Relaxed structures from a DFT study of Ti on Ga's site in GaAs (F-43m)

They can include metastable forms, forms that only their symmetry keeps from distorting, and reference structures, such as a clean host or a free molecule. Many lattices were held, and may come from another functional. Learned potentials proposed many of the starting structures, and made any amorphous part.

A supercell with the defect (108 As, 107 Ga and 1 Ti atoms, charge +1), relaxed in r2SCAN:
216
Lattice="0 0 -17.0037 17.0042 0 0 0 -17.0043 0" pbc="T T T"
Ga 14.15 -14.151 -16.982
Ga 11.334 -11.334 -17
Ga 5.672 -5.672 -16.999
Ga 2.857 -2.857 -16.983
Ti 0.008 -0.009 -16.993
As 1.43 -15.572 -15.576
As 7.088 -15.587 -15.586
As 12.742 -15.586 -15.587
As 9.917 -12.752 -15.587
As 4.254 -12.75 -15.583
As 15.585 -12.742 -15.587
As 1.417 -9.916 -15.586
As 7.085 -9.919 -15.586
As 12.752 -9.917 -15.587
As 4.252 -7.087 -15.586
As 9.919 -7.085 -15.586
As 15.587 -7.088 -15.586
As 1.418 -4.261 -15.586
As 7.087 -4.252 -15.586
As 12.75 -4.254 -15.583
As 4.262 -1.418 -15.586
As 9.916 -1.417 -15.587
As 15.571 -1.43 -15.574
Ga 5.673 -14.171 -14.17
Ga 11.328 -14.163 -14.163
Ga 2.834 -11.331 -14.171
Ga 8.502 -11.334 -14.168
Ga 14.163 -11.328 -14.163
Ga 0.001 -8.502 -14.167
Ga 5.67 -8.503 -14.168
Ga 11.335 -8.501 -14.168
Ga 2.841 -5.676 -14.163
Ga 8.503 -5.67 -14.168
Ga 14.172 -5.673 -14.17
Ga 5.676 -2.841 -14.162
Ga 11.331 -2.834 -14.17
Ga 8.503 0 -14.167
Ga 14.147 -16.979 -14.147
Ga 16.98 -14.145 -14.147
Ga 0.021 -2.858 -14.146
Ga 2.857 -0.02 -14.149
As 9.918 -15.587 -12.751
As 7.085 -12.753 -12.752
As 12.751 -12.751 -12.751
As 4.251 -9.919 -12.753
As 9.919 -9.918 -12.753
As 15.587 -9.917 -12.752
As 1.418 -7.087 -12.751
As 7.086 -7.085 -12.753
As 12.753 -7.084 -12.753
As 4.253 -4.253 -12.751
As 9.919 -4.251 -12.753
As 7.087 -1.417 -12.752
As 12.75 -1.42 -12.75
As 4.255 -15.584 -12.749
As 15.586 -15.586 -12.742
As 1.421 -12.749 -12.75
As 15.584 -4.255 -12.748
As 1.418 -1.418 -12.743
Ga 11.334 -17 -11.332
Ga 2.833 -14.172 -11.332
Ga 8.501 -14.169 -11.334
Ga 14.163 -14.163 -11.328
Ga 5.669 -11.336 -11.335
Ga 11.334 -11.334 -11.333
Ga 17 -11.333 -11.332
Ga 2.837 -8.503 -11.334
Ga 8.502 -8.502 -11.335
Ga 14.169 -8.501 -11.334
Ga 0.005 -5.672 -11.331
Ga 5.671 -5.671 -11.333
Ga 11.335 -5.669 -11.335
Ga 2.841 -2.841 -11.328
Ga 8.503 -2.836 -11.334
Ga 14.171 -2.833 -11.331
Ga 0.002 -0.001 -11.324
Ga 5.672 -0.005 -11.332
As 1.418 -15.586 -9.916
As 7.085 -15.587 -9.919
As 12.752 -15.586 -9.917
As 4.251 -12.753 -9.92
As 9.918 -12.752 -9.918
As 15.587 -12.751 -9.917
As 1.418 -9.919 -9.919
As 7.085 -9.919 -9.919
As 12.752 -9.918 -9.918
As 4.252 -7.085 -9.918
As 9.919 -7.085 -9.919
As 15.587 -7.085 -9.918
As 1.418 -4.252 -9.917
As 7.086 -4.252 -9.918
As 12.753 -4.251 -9.92
As 4.252 -1.418 -9.917
As 9.919 -1.418 -9.919
As 15.586 -1.418 -9.916
Ga 0 -14.168 -8.502
Ga 5.67 -14.169 -8.503
Ga 11.335 -14.169 -8.501
Ga 2.836 -11.335 -8.502
Ga 8.502 -11.335 -8.502
Ga 14.169 -11.334 -8.501
Ga 0 -8.503 -8.501
Ga 5.67 -8.502 -8.501
Ga 11.335 -8.502 -8.502
Ga 2.836 -5.67 -8.501
Ga 8.503 -5.669 -8.502
Ga 14.169 -5.67 -8.503
Ga 0 -2.837 -8.501
Ga 5.67 -2.836 -8.501
Ga 11.335 -2.835 -8.502
Ga 2.837 0 -8.502
Ga 8.503 0 -8.501
Ga 14.168 0 -8.501
As 4.252 -15.587 -7.087
As 9.92 -15.587 -7.085
As 15.587 -15.586 -7.087
As 1.417 -12.752 -7.087
As 7.085 -12.752 -7.086
As 12.753 -12.753 -7.084
As 4.252 -9.918 -7.086
As 9.919 -9.919 -7.085
As 15.587 -9.92 -7.085
As 1.418 -7.085 -7.085
As 7.085 -7.085 -7.085
As 12.752 -7.085 -7.086
As 4.251 -4.251 -7.084
As 9.918 -4.251 -7.086
As 15.587 -4.253 -7.086
As 1.418 -1.417 -7.088
As 7.085 -1.418 -7.085
As 12.752 -1.417 -7.087
Ga 5.671 -17 -5.671
Ga 2.84 -14.163 -5.676
Ga 8.503 -14.169 -5.67
Ga 14.171 -14.171 -5.672
Ga 0.004 -11.334 -5.67
Ga 5.671 -11.334 -5.67
Ga 11.335 -11.335 -5.668
Ga 2.836 -8.502 -5.669
Ga 8.503 -8.502 -5.669
Ga 14.168 -8.503 -5.67
Ga 5.669 -5.669 -5.668
Ga 11.334 -5.67 -5.67
Ga 17 -5.671 -5.671
Ga 2.834 -2.833 -5.673
Ga 8.502 -2.836 -5.669
Ga 14.163 -2.84 -5.676
Ga 0.002 0 -5.679
Ga 11.334 -0.004 -5.67
As 1.418 -15.586 -4.261
As 7.087 -15.587 -4.253
As 12.751 -15.584 -4.253
As 4.252 -12.751 -4.253
As 9.919 -12.753 -4.252
As 15.584 -12.752 -4.253
As 1.417 -9.917 -4.253
As 7.086 -9.918 -4.252
As 12.752 -9.919 -4.251
As 4.251 -7.084 -4.251
As 9.919 -7.085 -4.252
As 15.587 -7.087 -4.253
As 1.42 -4.254 -4.254
As 7.084 -4.251 -4.251
As 12.751 -4.252 -4.253
As 4.254 -1.42 -4.254
As 9.917 -1.417 -4.252
As 15.586 -1.417 -4.262
Ga 2.857 -16.981 -2.856
Ga 0.02 -14.152 -2.854
Ga 16.98 -2.856 -2.856
Ga 14.152 -0.021 -2.856
Ga 5.677 -14.163 -2.841
Ga 11.332 -14.171 -2.833
Ga 2.841 -11.328 -2.841
Ga 8.504 -11.334 -2.835
Ga 14.17 -11.332 -2.833
Ga 0 -8.502 -2.836
Ga 5.67 -8.501 -2.835
Ga 11.335 -8.503 -2.835
Ga 2.833 -5.673 -2.833
Ga 8.501 -5.67 -2.835
Ga 14.164 -5.676 -2.841
Ga 5.673 -2.833 -2.833
Ga 11.328 -2.841 -2.841
Ga 8.502 0 -2.836
As 4.263 -15.587 -1.418
As 9.916 -15.586 -1.418
As 15.586 -15.587 -1.418
As 7.087 -12.751 -1.418
As 12.751 -12.751 -1.42
As 1.417 -12.743 -1.419
As 4.252 -9.917 -1.417
As 9.92 -9.919 -1.417
As 15.586 -9.916 -1.418
As 1.418 -7.088 -1.418
As 7.085 -7.085 -1.417
As 12.752 -7.087 -1.417
As 4.255 -4.255 -1.42
As 9.917 -4.253 -1.418
As 15.586 -4.262 -1.417
As 1.429 -1.427 -1.431
As 7.088 -1.417 -1.418
As 12.742 -1.417 -1.419
Ga 8.502 -14.168 0
Ga 2.857 -14.148 -0.024
Ga 0.001 -11.325 -0.001
Ga 5.671 -11.333 -0.004
Ga 2.837 -8.502 0.001
Ga 8.503 -8.503 0
Ga 14.169 -8.502 0
Ga 0 -5.679 0.001
Ga 11.334 -5.672 -0.004
Ga 14.145 -2.856 -0.023
Ga 8.502 -2.837 0
Ga 5.68 -0.001 0.001
Ga 11.325 0 -0.001
